Relaxed structures from a DFT study of N on S's site in free-standing monolayer SnS (puckered)

They can include metastable forms and reference structures, such as a clean host or a free molecule. Learned potentials proposed many of the starting structures, and made any amorphous part.

A slab (NS49Sn50, charge -1), relaxed in rev-vdW-DF2:
100
Lattice="20.2639 0 0 0 21.2164 0 0 0 19" pbc="T T F"
Sn 4.04 21.196 7.946
Sn 16.222 21.199 7.949
Sn 8.106 0.031 8.034
Sn 12.158 0.031 8.035
Sn 0 4.232 7.975
Sn 4.033 4.27 8.045
Sn 16.232 4.27 8.05
Sn 20.262 16.996 8.003
Sn 20.261 0.122 8.084
Sn 8.091 4.279 8.066
Sn 12.173 4.28 8.067
Sn 0 8.515 8.086
Sn 4.055 8.528 8.092
Sn 8.108 8.54 8.11
Sn 12.156 8.539 8.11
Sn 16.209 8.529 8.094
Sn -0.001 12.762 8.088
Sn 4.059 12.775 8.098
Sn 8.105 12.796 8.12
Sn 12.158 12.796 8.121
Sn 16.205 12.774 8.099
Sn 4.02 17.038 8.077
Sn 8.097 17.005 8.072
Sn 12.167 17.005 8.071
Sn 16.241 17.039 8.078
S 2.057 2.49 8.329
S 18.209 2.49 8.332
S 6.072 2.47 8.387
S 10.132 2.487 8.409
S 14.193 2.472 8.389
S 2.032 6.736 8.435
S 18.232 6.737 8.436
S 2.026 15.202 8.434
S 18.235 15.202 8.435
S 2.021 19.425 8.36
S 6.101 19.42 8.378
S 14.163 19.421 8.382
S 18.241 19.424 8.361
S 10.132 19.454 8.414
S 10.132 6.73 8.461
S 6.097 6.753 8.456
S 14.168 6.752 8.457
S 2.032 10.977 8.466
S 6.086 10.98 8.485
S 10.132 11.011 8.494
S 14.178 10.979 8.486
S 18.232 10.976 8.467
S 6.061 15.232 8.472
S 10.132 15.196 8.469
S 14.203 15.231 8.473
N -0.001 0.539 10.179
S 4.039 0.28 10.496
S 16.227 0.28 10.498
S 8.088 0.362 10.592
S 12.175 0.363 10.593
S 0.001 4.546 10.552
S 4.064 4.578 10.615
S 8.096 4.576 10.633
S 12.168 4.576 10.635
S 16.204 4.579 10.619
S 0 13.1 10.65
S 0 17.329 10.56
S 3.995 17.394 10.643
S 8.104 17.354 10.626
S 12.16 17.353 10.626
S 16.268 17.394 10.645
S 0.001 8.844 10.652
S 4.053 8.841 10.66
S 16.211 8.84 10.663
S 8.118 8.86 10.676
S 12.146 8.859 10.677
S 4.049 13.11 10.661
S 8.093 13.124 10.687
S 12.17 13.123 10.688
S 16.214 13.108 10.662
Sn 1.659 1.77 10.859
Sn 18.608 1.771 10.86
Sn 5.984 2.125 10.944
Sn 14.28 2.124 10.946
Sn 1.967 19.185 10.918
Sn 18.296 19.186 10.919
Sn 10.131 2.147 10.972
Sn 2.012 6.306 10.99
Sn 18.254 6.308 10.991
Sn 6.046 6.361 11.015
Sn 10.132 6.366 11.016
Sn 14.218 6.361 11.016
Sn 2.023 10.626 11.028
Sn 6.076 10.636 11.043
Sn 14.188 10.635 11.044
Sn 18.242 10.626 11.029
Sn 2.018 14.907 11.003
Sn 6.075 14.91 11.032
Sn 10.132 14.933 11.035
Sn 14.188 14.91 11.033
Sn 18.244 14.905 11.004
Sn 10.132 19.146 10.985
Sn 6.039 19.186 10.96
Sn 14.224 19.186 10.963
Sn 10.132 10.652 11.054
